Relaxed point defects in Zn2SnO4 (P4322)

Each is one defect in a periodic cell, named by the atoms that it adds and removes. Nearby atoms may have rearranged, and its site needn't be the most stable one. Unless it was free, the lattice is the bulk crystal's, which may come from another functional.

O in place of one Zn atom (O65Sn16Zn31, charge +1, atomic moments summing to 0.9 μB), loosely relaxed in r2SCAN:
112
Lattice="6.1334 6.1334 -8.6155 6.1334 -6.1334 -8.6155 -6.1334 6.1334 -8.6155" pbc="T T T"
O 6.228 4.575 -23.562
Zn 4.534 7.695 -22.539
O 7.742 3.185 -21.584
Sn 3.078 4.693 -21.522
Zn 6.151 4.736 -21.469
O 4.565 3.19 -21.438
O 4.573 6.06 -21.446
O 3.221 4.554 -19.454
Sn 4.717 3.068 -19.375
O 6.085 4.565 -19.407
Zn 4.758 6.14 -19.363
O 6.074 1.546 -19.295
O 9.413 1.527 -19.278
O 3.178 1.579 -19.288
O 3.188 7.736 -19.287
Zn 1.495 10.517 -18.454
Zn 1.584 4.608 -18.289
O 4.429 0.075 -17.273
O 4.568 2.936 -17.311
O 4.56 6.21 -17.28
O 1.195 -0.015 -17.18
O 7.838 0.076 -17.192
Zn 6.134 1.345 -17.232
Sn 3.028 1.544 -17.234
Sn 9.241 1.543 -17.231
O 7.699 2.935 -17.154
O 1.561 6.225 -17.165
Sn 3.066 7.585 -17.219
O 1.611 2.986 -17.143
O 1.57 9.086 -17.123
Zn 4.544 4.591 -16.159
O 2.855 1.528 -15.187
O 6.194 1.545 -15.169
O 9.09 1.579 -15.176
O 2.937 7.73 -15.153
O 6.218 -1.535 -15.057
Zn 7.563 0.011 -15.091
Sn 1.335 3.071 -15.113
Sn 7.55 3.068 -15.089
O 6.182 4.564 -15.058
Zn 1.356 6.14 -15.078
O 0.058 7.732 -15.128
O 9.105 -1.565 -14.998
O 2.907 -1.532 -14.973
O 2.881 4.537 -15.025
O 0.012 4.598 -15.02
Sn 1.462 9.202 -15.038
Zn 1.373 0.044 -14.88
O 0.066 1.528 -14.89
Zn 4.56 1.536 -14.037
Zn -1.557 7.677 -13.995
O 7.73 -2.907 -13.039
O 7.722 -0.056 -12.997
O 1.548 3.219 -13.016
O 7.702 3.19 -13.025
Sn 3.037 4.677 -12.97
Zn 6.117 4.736 -12.997
O 4.545 6.043 -12.983
O 1.559 6.081 -12.974
Sn 3.097 -1.456 -12.88
Zn 6.143 -1.362 -12.941
O 1.59 -0.09 -12.867
O 4.575 -0.054 -12.874
O 4.525 3.185 -12.881
Zn -0.009 4.771 -12.909
O -1.587 6.077 -12.852
O 4.585 -2.915 -12.833
O -1.596 3.226 -12.81
Zn 7.69 1.544 -11.853
Zn 1.54 1.59 -11.842
Zn 1.574 7.67 -11.811
Zn 4.763 6.178 -10.97
O -2.971 4.568 -10.851
O 3.227 4.601 -10.877
O 6.04 4.576 -10.902
O 3.253 -1.596 -10.824
O 6.122 -1.535 -10.829
Zn 4.779 0.007 -10.771
Sn 4.672 3.07 -10.811
O -0.084 4.599 -10.792
Zn -1.429 6.145 -10.759
Sn 4.798 -3.062 -10.735
O -0.071 1.587 -10.702
O 3.198 1.596 -10.695
O 6.076 1.599 -10.72
Sn -1.445 3.086 -10.749
Zn 1.589 -1.544 -9.69
Zn 1.571 4.587 -9.717
O 4.523 -3.146 -8.706
O 4.572 0.092 -8.683
O -1.592 2.951 -8.686
O 4.564 2.953 -8.726
O 4.936 6.119 -8.667
O 6.134 -5.349 -8.618
O 1.574 0.076 -8.57
Zn 0.001 1.386 -8.616
Zn 6.133 1.399 -8.616
Sn 3.067 1.452 -8.629
O 1.593 2.952 -8.549
Zn 4.549 -1.526 -7.559
Zn -1.57 4.587 -7.517
Zn 4.639 4.385 -7.396
O 2.946 1.603 -6.561
Zn 1.376 0.006 -6.486
O 0.072 1.586 -6.531
Sn 1.447 3.085 -6.486
O 2.913 -1.58 -6.394
Zn -1.538 1.589 -5.392
O 1.562 -0.074 -4.403
Sn 3.056 -1.44 -4.327
Zn 1.601 1.561 -3.311
O -0.064 1.53 -2.343

O in place of one Zn atom (O65Sn16Zn31, charge -1, atomic moments summing to 0.9 μB), loosely relaxed in r2SCAN:
112
Lattice="6.1334 6.1334 -8.6155 6.1334 -6.1334 -8.6155 -6.1334 6.1334 -8.6155" pbc="T T T"
O 7.72 3.202 -21.607
Sn 3.073 4.726 -21.542
Zn 6.139 4.77 -21.536
O 4.564 6.079 -21.462
O 4.539 3.201 -21.445
O 3.204 4.557 -19.477
Sn 4.723 3.086 -19.37
O 6.075 4.593 -19.431
Zn 4.742 6.154 -19.381
O 3.268 1.574 -19.311
O 6.11 1.594 -19.345
O 9.425 1.56 -19.269
O 3.201 7.724 -19.288
Zn 1.555 4.563 -18.306
Zn 7.667 4.565 -18.262
Zn 1.536 10.708 -18.296
O 4.584 0.1 -17.286
O 4.573 2.927 -17.317
O 4.565 6.194 -17.28
O 7.685 0.112 -17.161
Sn 3.005 1.424 -17.235
Zn 6.135 1.419 -17.225
O 1.568 6.194 -17.18
Zn 0.001 7.495 -17.225
Sn 3.063 7.565 -17.213
O 1.703 -0.082 -17.089
Sn 9.285 1.425 -17.145
O 7.725 2.924 -17.119
O 1.68 3.003 -17.144
O 1.573 9.035 -17.133
Zn 4.543 4.555 -16.155
Zn 1.18 0.033 -15.193
O 2.917 1.603 -15.164
Zn 7.484 0.016 -15.077
O 6.178 1.581 -15.102
O 9.04 1.591 -15.098
Sn 1.378 3.046 -15.121
Sn 7.546 3.076 -15.06
Zn 1.403 6.115 -15.075
O 0.079 7.685 -15.119
O 2.948 7.69 -15.138
Sn 1.455 9.185 -15.066
O 6.169 -1.556 -15.026
O 9.045 -1.567 -14.989
O 0.04 1.589 -14.954
O 0.053 4.594 -15.012
O 2.918 4.57 -14.982
O 6.167 4.574 -14.998
O 0.037 10.641 -14.992
Zn -1.573 1.579 -13.955
Zn 4.529 1.565 -14.022
Zn -1.529 7.698 -14.005
O 7.728 -2.884 -13.048
O 1.55 -0.06 -12.998
O 7.688 -0.055 -12.966
O 1.568 3.234 -13.015
O 7.705 3.214 -12.99
O 1.581 6.086 -12.951
Sn 3.052 -1.405 -12.935
Zn 6.115 -1.369 -12.915
O 4.557 -0.045 -12.868
Sn -3.057 4.687 -12.916
Sn 3.062 4.695 -12.929
Zn 0.012 4.761 -12.92
Zn 6.124 4.764 -12.879
O -1.575 6.084 -12.863
O 4.544 -2.911 -12.779
O -1.579 3.224 -12.81
O 4.535 3.194 -12.836
O 4.57 6.077 -12.778
Zn 1.527 1.569 -11.899
Zn 7.685 1.563 -11.836
Zn 1.608 7.7 -11.826
O 6.365 -4.169 -11.035
O 3.147 -1.532 -10.853
O 3.164 4.498 -10.853
O 6.047 -1.529 -10.808
Zn 4.727 0.015 -10.768
Sn 4.671 3.014 -10.777
O 6.055 4.483 -10.821
O -2.938 4.56 -10.85
O -0.06 4.582 -10.805
Sn 4.626 -2.979 -10.69
O 6.065 1.541 -10.716
O -0.067 1.584 -10.711
O 3.171 1.554 -10.681
Sn -1.438 3.088 -10.748
Zn -1.351 6.151 -10.748
Zn 4.62 5.992 -10.602
Zn 1.55 4.619 -9.65
O 4.478 -3.132 -8.688
O 4.55 0.058 -8.656
O -1.583 2.932 -8.687
O 4.547 2.882 -8.703
Zn -0.016 1.387 -8.606
Sn 3.051 1.422 -8.601
O 4.417 6.044 -8.645
O 1.542 0.066 -8.533
O 1.57 2.932 -8.536
Zn -1.599 4.619 -7.555
Zn 4.573 -1.559 -7.517
Zn 4.571 4.524 -7.522
Zn 1.352 -0.002 -6.458
O 0.05 1.582 -6.485
O 2.922 1.595 -6.529
Sn 1.418 3.091 -6.485
O 2.917 -1.576 -6.363
O -3.181 4.497 -6.356
Zn -1.557 1.563 -5.313
O 1.58 -0.072 -4.386
Zn 1.924 1.582 -3.477
O 0.31 0.812 -1.714

O in place of one Zn atom (O65Sn16Zn31, charge -3, atomic moments summing to 0.9 μB), loosely relaxed in r2SCAN:
112
Lattice="6.1334 6.1334 -8.6155 6.1334 -6.1334 -8.6155 -6.1334 6.1334 -8.6155" pbc="T T T"
Zn 4.48 7.706 -22.535
O 7.687 3.223 -21.633
Zn 6.168 4.933 -21.644
O 4.536 3.179 -21.471
O 4.508 6.052 -21.47
O 3.235 4.557 -19.508
O 6.076 4.562 -19.457
Sn 4.732 3.045 -19.393
Zn 4.74 6.096 -19.382
O 9.367 1.53 -19.263
O 3.194 1.579 -19.3
O 3.17 7.718 -19.299
Zn 7.706 4.523 -18.353
Zn 1.573 10.598 -18.392
Zn 1.57 4.654 -18.344
O 4.77 2.821 -17.364
O 4.59 0.073 -17.316
Zn 6.162 1.344 -17.271
O 4.519 6.16 -17.285
O 10.76 0.001 -17.167
O 7.754 0.054 -17.169
Sn 2.968 1.413 -17.213
Sn 9.287 1.428 -17.191
O 7.728 2.893 -17.154
O 1.519 6.257 -17.179
Zn -0.025 7.527 -17.192
Sn 3.051 7.568 -17.209
O 1.551 9.027 -17.148
O 0.948 2.042 -16.952
O 2.418 3.569 -17.042
Zn 4.351 4.428 -16.232
Zn 0.305 0.289 -16.128
O 3.046 1.705 -15.175
Zn 7.498 -0.02 -15.078
O 6.21 1.52 -15.099
O 9.041 1.566 -15.132
Sn 1.416 2.989 -15.128
Sn 7.524 3.055 -15.11
O 6.123 4.527 -15.059
Zn 1.402 6.134 -15.052
O 0.077 7.74 -15.11
O 2.914 7.712 -15.148
Sn 1.442 9.296 -15.091
O -0.013 10.735 -15.094
O 0.071 4.551 -15.04
O 2.904 4.652 -14.867
O 0.081 1.51 -14.637
Zn 4.564 1.545 -14.003
Zn -1.544 7.689 -14.004
Zn 4.534 7.694 -13.945
O 7.697 -2.953 -13.027
O 7.692 -0.102 -12.969
O 1.568 3.247 -12.975
O 7.698 3.184 -13.027
Zn 6.084 4.743 -12.96
Sn 9.194 -1.484 -12.928
Sn 3.069 -1.427 -12.92
Zn 6.11 -1.414 -12.928
O 4.596 -0.062 -12.852
Zn 0.005 4.726 -12.942
Sn 3.042 4.717 -12.863
O -1.581 6.055 -12.899
O 1.536 6.088 -12.92
O 4.569 -2.925 -12.803
O -1.605 3.223 -12.82
O 4.545 3.196 -12.819
O 4.56 6.065 -12.83
O 1.608 -0.104 -12.746
Zn 7.667 1.533 -11.864
Zn 1.516 1.589 -11.901
Zn 1.601 7.727 -11.854
O -2.924 4.545 -10.895
O 3.252 -1.608 -10.833
O 6.101 -1.569 -10.803
Zn 4.74 -0.036 -10.76
Sn 4.676 3.033 -10.778
Sn -1.453 3.06 -10.762
O 3.215 4.546 -10.796
O 6.068 4.513 -10.836
O -0.075 4.555 -10.807
Zn -1.401 6.138 -10.766
O -0.045 7.661 -10.798
Sn 4.759 -3.11 -10.715
O 6.057 1.543 -10.718
O -0.097 1.556 -10.709
O 3.179 1.57 -10.679
Zn 4.872 6.139 -10.661
Zn 1.543 4.58 -9.687
O 4.441 -3.124 -8.694
O 4.549 0.06 -8.654
O -1.595 2.92 -8.702
O 4.531 2.878 -8.707
O 1.537 0.027 -8.574
Zn -0.045 1.325 -8.622
Sn 3.029 1.401 -8.626
O 1.553 2.907 -8.535
O -4.288 5.836 -8.528
Zn -1.615 4.626 -7.567
Zn 4.584 -1.572 -7.53
Zn 4.456 4.443 -7.536
O 2.908 1.565 -6.557
Zn 1.308 -0.046 -6.484
O 0.02 1.536 -6.519
Sn 1.387 3.033 -6.469
O 2.896 -1.587 -6.394
O 0.047 4.55 -6.431
O 2.876 4.524 -6.379
O -3.09 4.428 -6.32
O 1.549 -0.09 -4.394
Sn 3.05 -1.448 -4.334
Zn 1.578 1.532 -3.242
O -0.078 1.532 -2.314

O in place of one Sn atom (O65Sn15Zn32, charge -2), loosely relaxed in r2SCAN:
112
Lattice="6.1334 6.1334 -8.6155 6.1334 -6.1334 -8.6155 -6.1334 6.1334 -8.6155" pbc="T T T"
O 6.257 4.623 -23.672
O 7.713 3.181 -21.605
O 4.597 3.287 -21.499
Sn 3.076 4.711 -21.544
Zn 6.111 4.739 -21.527
O 4.553 6.108 -21.497
O 3.17 4.605 -19.48
O 6.034 4.552 -19.452
Zn 4.768 6.126 -19.396
O 6.056 1.549 -19.29
O 9.342 1.568 -19.299
Sn 4.602 3.043 -19.31
O 3.196 7.725 -19.302
Zn 1.601 10.622 -18.379
Zn 1.549 4.54 -18.276
Zn 7.628 4.562 -18.317
O 10.753 0.108 -17.282
O 3.054 0.697 -17.278
O 4.711 3.013 -17.313
O 4.577 6.218 -17.291
O 7.628 0.105 -17.18
Sn 9.187 1.438 -17.235
Zn 0.134 1.482 -17.247
Zn 5.94 1.452 -17.191
O 1.419 3 -17.158
O 1.557 6.212 -17.178
Zn 0 7.525 -17.215
Sn 3.066 7.559 -17.233
O 7.738 2.948 -17.146
O 1.584 9.054 -17.136
Zn 4.589 4.549 -16.192
O 0.08 1.547 -15.169
O 9.053 1.57 -15.168
Sn 1.546 3.036 -15.16
O 2.933 7.718 -15.164
Zn 7.503 0.019 -15.088
O 6.171 1.56 -15.119
Sn 7.551 3.066 -15.103
Zn 1.365 6.121 -15.072
O 0.055 7.719 -15.119
Sn 1.437 9.208 -15.055
O 9.064 -1.551 -15.018
Zn 1.509 0.083 -15.008
O 0.105 4.542 -15.021
O 2.968 4.601 -14.988
O 6.202 4.583 -15.015
O 2.951 -1.616 -14.921
O 2.832 1.556 -14.777
Zn -1.518 1.558 -14.051
Zn 4.544 1.562 -13.987
Zn 4.569 7.685 -13.994
Zn -1.568 7.73 -13.94
O 7.684 -2.886 -13.041
O 7.694 -0.051 -12.994
O 7.708 3.194 -13.03
O 1.547 3.275 -12.977
O -1.531 6.015 -12.988
O 1.579 6.102 -12.97
Sn 3.056 -1.452 -12.865
Zn 6.133 -1.375 -12.92
O 1.538 -0.113 -12.872
O -1.586 3.182 -12.86
Zn 0.024 4.726 -12.949
Sn 3.058 4.708 -12.922
Zn 6.133 4.759 -12.926
O 4.57 6.081 -12.852
O 4.557 -2.945 -12.819
O 4.571 -0.081 -12.833
O 4.581 3.243 -12.805
Zn 1.567 1.594 -11.904
Zn 7.694 1.555 -11.856
Zn 1.512 7.687 -11.801
O -2.814 7.703 -11.113
O -2.944 4.532 -10.921
Zn -1.503 6.221 -10.854
Sn 4.71 -3.07 -10.751
O 3.2 -1.592 -10.812
O 6.063 -1.556 -10.83
Zn 4.767 0.007 -10.757
Sn -1.437 3.078 -10.794
Sn 4.691 3.089 -10.753
O -0.121 4.623 -10.804
O 3.197 4.581 -10.832
O 6.083 4.578 -10.796
Zn 4.762 6.149 -10.756
O 6.092 -4.576 -10.719
O -0.055 1.589 -10.73
O 3.208 1.594 -10.683
O 6.076 1.59 -10.709
Zn 1.513 4.624 -9.703
O 4.531 -3.196 -8.702
O 4.57 0.073 -8.659
O -1.588 2.929 -8.715
O 4.555 2.949 -8.686
O -1.817 6.039 -8.715
O 1.562 0.075 -8.571
Zn 0 1.396 -8.634
Sn 3.066 1.444 -8.615
O 1.577 2.95 -8.545
O -4.275 6 -8.494
Zn 4.637 -1.574 -7.529
Zn -1.605 4.496 -7.473
Zn 4.614 4.625 -7.53
Zn 1.366 0.011 -6.472
O 0.053 1.592 -6.525
O 2.924 1.597 -6.548
Sn 1.438 3.09 -6.478
O 2.933 -1.59 -6.421
O 0.047 4.581 -6.435
Sn 3.075 -1.445 -4.368
O 1.56 -0.078 -4.395
Zn 1.585 1.566 -3.236

O in place of one Sn atom (O65Sn15Zn32, charge -4), loosely relaxed in r2SCAN:
112
Lattice="6.1334 6.1334 -8.6155 6.1334 -6.1334 -8.6155 -6.1334 6.1334 -8.6155" pbc="T T T"
O 6.183 4.569 -23.571
O 7.714 3.178 -21.578
O 4.56 3.244 -21.45
Sn 3.075 4.705 -21.527
Zn 6.106 4.729 -21.495
O 4.554 6.091 -21.485
O 3.186 4.594 -19.464
O 6.044 4.545 -19.439
Zn 4.749 6.092 -19.37
O 6.049 1.547 -19.328
O 9.365 1.606 -19.287
Sn 4.622 3.006 -19.295
O 3.167 7.7 -19.322
Zn 1.6 10.604 -18.363
Zn 1.553 4.576 -18.296
Zn 7.636 4.585 -18.3
O 10.826 0.142 -17.269
Zn 0.264 1.461 -17.313
O 4.764 3.012 -17.298
O 4.563 6.22 -17.277
Zn 5.982 1.428 -17.183
Sn 9.29 1.489 -17.204
O 1.424 3.057 -17.168
O 1.553 6.232 -17.188
Sn 3.062 7.584 -17.24
O 7.853 0.125 -17.084
O 7.779 2.97 -17.147
O 1.552 9.039 -17.118
Zn 4.596 4.547 -16.187
Sn 1.559 3.035 -15.175
O 2.927 7.732 -15.165
Zn 7.501 0.023 -15.088
O 0.089 1.584 -15.145
O 6.209 1.588 -15.087
O 9.097 1.627 -15.142
Sn 7.58 3.087 -15.111
Zn 1.399 6.13 -15.084
O 0.05 7.711 -15.118
O 9.079 -1.567 -14.987
O 6.168 -1.54 -14.978
Zn 1.481 0.083 -15.016
O 2.877 1.53 -14.951
O 0.116 4.572 -15.018
O 2.981 4.61 -14.995
O 6.223 4.602 -15.033
Sn 1.418 9.213 -15.033
O 2.92 -1.62 -14.897
Zn -1.495 1.541 -14.046
Zn 4.532 1.57 -14.033
Zn -1.572 7.729 -13.948
O 7.7 -2.9 -13.015
O 7.708 -0.04 -12.982
O 1.614 3.245 -13.045
O 7.713 3.222 -13.048
Zn 0.024 4.801 -12.961
O -1.556 6.056 -12.976
O 1.613 6.125 -12.996
Sn 3.042 -1.436 -12.865
Zn 6.119 -1.337 -12.937
O 1.534 -0.085 -12.88
O -1.61 3.158 -12.916
O 4.597 3.226 -12.852
Sn 3.077 4.718 -12.914
Zn 6.144 4.77 -12.939
O 4.592 6.099 -12.891
O 4.544 -2.919 -12.813
O 4.543 -0.051 -12.834
Zn 1.54 1.632 -11.899
Zn 7.676 1.59 -11.881
Zn 1.513 7.67 -11.771
O -0.025 4.422 -11.023
O -2.943 4.473 -10.978
Sn -1.442 3.029 -10.858
O 3.283 4.626 -10.873
O -2.901 7.714 -10.917
O 6.081 -4.558 -10.765
Sn 4.72 -3.047 -10.757
O 3.2 -1.56 -10.812
O 6.061 -1.518 -10.848
Zn 4.739 0.037 -10.763
Sn 4.686 3.124 -10.783
O 6.117 4.573 -10.848
O -0.074 1.522 -10.74
O 3.189 1.626 -10.688
O 6.061 1.61 -10.722
Zn 4.76 6.14 -10.749
Zn -1.8 6.176 -10.459
Zn 0.973 4.786 -9.439
O -1.609 2.918 -8.761
O -0.788 5.739 -8.847
O 4.576 -3.131 -8.713
O 4.546 0.127 -8.668
O 4.552 2.98 -8.7
O -3.26 5.812 -8.716
O 1.556 0.119 -8.581
Zn -0.026 1.437 -8.625
Zn 6.124 1.418 -8.605
Sn 3.037 1.516 -8.624
O 1.513 2.99 -8.522
O -4.764 5.949 -8.41
Zn -1.792 4.723 -7.619
Zn 4.654 -1.522 -7.538
Zn 4.612 4.657 -7.535
O 2.912 1.63 -6.558
Zn 1.378 0.034 -6.482
O 0.043 1.591 -6.509
Sn 1.4 3.111 -6.458
O 2.945 -1.547 -6.445
Zn -1.577 1.584 -5.376
Sn 3.102 -1.43 -4.393
O 1.579 -0.061 -4.409
Zn 1.595 1.561 -3.246

O in place of one Sn atom (O65Sn15Zn32, charge -1, atomic moments summing to 0.9 μB), loosely relaxed in r2SCAN:
112
Lattice="6.1334 6.1334 -8.6155 6.1334 -6.1334 -8.6155 -6.1334 6.1334 -8.6155" pbc="T T T"
O 6.249 4.627 -23.677
O 7.705 3.191 -21.612
O 4.564 3.245 -21.455
Sn 3.071 4.709 -21.54
Zn 6.109 4.707 -21.504
O 4.564 6.09 -21.497
O 3.167 4.589 -19.475
O 6.028 4.541 -19.444
Zn 4.771 6.123 -19.393
O 6.052 1.558 -19.296
O 9.335 1.577 -19.301
Sn 4.588 3.042 -19.283
O 3.202 7.727 -19.303
Zn 1.605 10.556 -18.419
Zn 1.537 4.548 -18.281
Zn 7.631 4.57 -18.315
O 10.758 0.116 -17.282
O 4.714 3.001 -17.292
O 4.581 6.214 -17.291
O 7.631 0.113 -17.18
O 3.066 0.685 -17.242
Sn 9.192 1.442 -17.233
Zn 0.08 1.544 -17.247
Zn 6.026 1.527 -17.206
O 1.415 2.998 -17.174
O 1.555 6.212 -17.177
Zn -0.003 7.519 -17.224
Sn 3.068 7.548 -17.235
O 7.737 2.95 -17.139
O 1.593 9.06 -17.14
Zn 4.598 4.553 -16.186
O 0.081 1.558 -15.168
O 9.059 1.576 -15.165
Sn 1.55 3.042 -15.183
O 2.931 7.728 -15.166
O 6.18 -1.55 -15.051
Zn 7.507 0.023 -15.087
O 6.18 1.566 -15.119
Sn 7.561 3.072 -15.086
Zn 1.364 6.122 -15.075
O 0.052 7.72 -15.128
Sn 1.428 9.208 -15.063
O 9.065 -1.559 -15.012
O 0.106 4.539 -15.026
O 2.969 4.592 -14.991
O 6.209 4.585 -15.007
O 2.929 -1.597 -14.937
Zn 1.444 0.083 -14.944
O 2.851 1.515 -14.906
Zn -1.523 1.558 -14.038
Zn 4.539 1.566 -14.008
Zn -1.569 7.732 -13.971
Zn 4.569 7.678 -13.995
O 7.692 -2.899 -13.03
O 7.696 -0.055 -12.996
O 1.569 3.245 -13.013
O 7.72 3.197 -13.016
Zn 0.025 4.705 -12.968
O -1.533 6.032 -12.977
O 1.568 6.09 -12.971
Sn 3.056 -1.441 -12.873
Zn 6.131 -1.367 -12.919
O 1.534 -0.101 -12.878
O -1.574 3.191 -12.855
Sn 3.062 4.709 -12.924
Zn 6.134 4.768 -12.927
O 4.57 6.08 -12.852
O 4.545 -2.938 -12.832
O 4.563 -0.07 -12.85
O 4.575 3.236 -12.817
Zn 7.695 1.544 -11.856
Zn 1.569 1.598 -11.883
Zn 1.518 7.691 -11.815
O -2.926 4.539 -10.912
Zn -1.436 6.213 -10.912
O -2.848 7.646 -10.946
Sn 4.7 -3.06 -10.764
O 3.189 -1.588 -10.824
O 6.055 -1.549 -10.839
Zn 4.759 0.015 -10.766
Sn -1.428 3.073 -10.788
Sn 4.693 3.087 -10.761
O -0.113 4.623 -10.796
O 3.2 4.576 -10.837
O 6.083 4.585 -10.794
Zn 4.756 6.158 -10.76
O 6.082 -4.566 -10.724
O -0.051 1.587 -10.725
O 3.208 1.596 -10.685
O 6.079 1.594 -10.711
Zn 1.528 4.623 -9.689
O 4.521 -3.184 -8.709
O 4.569 0.074 -8.666
O -1.592 2.93 -8.711
O 4.553 2.949 -8.693
O -1.881 6.052 -8.686
O 1.562 0.075 -8.568
Zn 0.003 1.391 -8.627
Sn 3.065 1.441 -8.618
O 1.579 2.949 -8.54
O -4.226 6.038 -8.546
Zn 4.631 -1.562 -7.534
Zn 4.603 4.624 -7.545
Zn -1.606 4.434 -7.438
O 2.924 1.596 -6.551
Zn 1.372 0.015 -6.468
O 0.053 1.593 -6.523
Sn 1.437 3.087 -6.471
O 2.94 -1.588 -6.41
Sn 3.077 -1.44 -4.361
O 1.569 -0.068 -4.382
Zn 1.59 1.566 -3.218

O in place of one Sn atom (O65Sn15Zn32, charge -3, atomic moments summing to 0.9 μB), loosely relaxed in r2SCAN:
112
Lattice="6.1334 6.1334 -8.6155 6.1334 -6.1334 -8.6155 -6.1334 6.1334 -8.6155" pbc="T T T"
O 6.234 4.625 -23.651
O 7.728 3.202 -21.629
Sn 3.088 4.695 -21.515
Zn 6.12 4.71 -21.498
O 4.573 6.08 -21.482
O 4.582 3.237 -21.441
O 3.189 4.572 -19.453
O 6.047 4.532 -19.436
Zn 4.768 6.088 -19.37
O 6.082 1.552 -19.327
O 9.351 1.605 -19.295
Sn 4.628 2.997 -19.269
O 3.167 7.694 -19.318
Zn 1.542 10.541 -18.439
Zn 1.542 4.562 -18.291
Zn 7.645 4.573 -18.302
O 2.795 0.208 -17.391
O 10.81 0.151 -17.277
Zn 0.142 1.53 -17.276
O 4.76 3 -17.275
O 4.572 6.204 -17.278
Sn 9.253 1.485 -17.211
O 1.407 3.037 -17.172
O 1.54 6.226 -17.186
Sn 3.065 7.552 -17.245
O 7.836 0.108 -17.067
Zn 5.929 1.41 -17.123
O 7.772 2.969 -17.134
O 1.572 9.048 -17.149
Zn 4.598 4.543 -16.175
O 0.082 1.582 -15.152
Sn 1.561 3.043 -15.181
O 2.922 7.742 -15.178
Zn 7.53 0.023 -15.072
O 6.215 1.578 -15.058
O 9.1 1.627 -15.139
Sn 7.578 3.084 -15.096
Zn 1.368 6.137 -15.081
O 0.047 7.737 -15.129
Sn 1.428 9.229 -15.076
O 2.945 -1.575 -14.987
O 6.202 -1.566 -14.955
O 9.094 -1.581 -14.974
Zn 1.459 0.107 -14.984
O 0.104 4.559 -15.027
O 2.967 4.612 -14.996
O 6.222 4.599 -15.017
O 2.852 1.523 -14.919
Zn -1.504 1.547 -14.028
Zn 4.527 1.57 -14.025
Zn 4.561 7.702 -14.006
Zn -1.558 7.717 -13.932
O 7.724 -2.918 -12.991
O 7.72 -0.055 -12.974
O 1.58 3.247 -13.041
O 7.712 3.223 -13.025
Zn 0.014 4.738 -12.981
O 1.583 6.122 -13.006
Sn 3.059 -1.42 -12.904
Zn 6.138 -1.356 -12.917
O 1.534 -0.093 -12.882
O -1.628 3.164 -12.88
O 4.565 3.228 -12.853
Sn 3.055 4.721 -12.913
Zn 6.12 4.774 -12.945
O -1.545 6.042 -12.938
O 4.567 6.1 -12.89
O 4.534 -2.923 -12.842
O 4.563 -0.057 -12.845
Zn 1.54 1.625 -11.897
Zn 7.665 1.576 -11.881
Zn 1.527 7.69 -11.81
O -0.076 4.476 -10.998
O -2.958 4.492 -10.904
O 3.229 4.618 -10.866
O 6.063 4.577 -10.859
O -2.844 7.645 -10.896
O 6.069 -4.554 -10.757
Sn 4.705 -3.045 -10.778
O 3.195 -1.565 -10.841
O 6.056 -1.527 -10.849
Zn 4.738 0.031 -10.767
Sn -1.456 3.029 -10.823
Sn 4.647 3.117 -10.791
Zn 4.727 6.151 -10.764
O -0.073 1.541 -10.735
O 3.18 1.611 -10.685
O 6.048 1.619 -10.723
Zn -1.518 6.154 -10.654
Zn 1.021 4.766 -9.447
O -0.863 5.741 -8.816
O 4.55 -3.135 -8.722
O 4.549 0.111 -8.671
O -1.6 2.894 -8.736
O 4.54 2.976 -8.705
O 1.559 0.1 -8.571
Zn -0.013 1.414 -8.616
Zn 6.117 1.414 -8.615
Sn 3.04 1.492 -8.62
O -4.675 6.009 -8.612
O 1.523 2.976 -8.506
Zn 4.632 -1.531 -7.536
Zn -1.592 4.594 -7.53
Zn 4.589 4.658 -7.548
Zn 1.39 0.026 -6.463
O 0.058 1.585 -6.504
O 2.931 1.606 -6.548
O 2.94 -1.549 -6.406
Sn 1.436 3.086 -6.431
O 1.567 -0.059 -4.376
Sn 3.082 -1.421 -4.345
Zn 1.615 1.557 -3.188
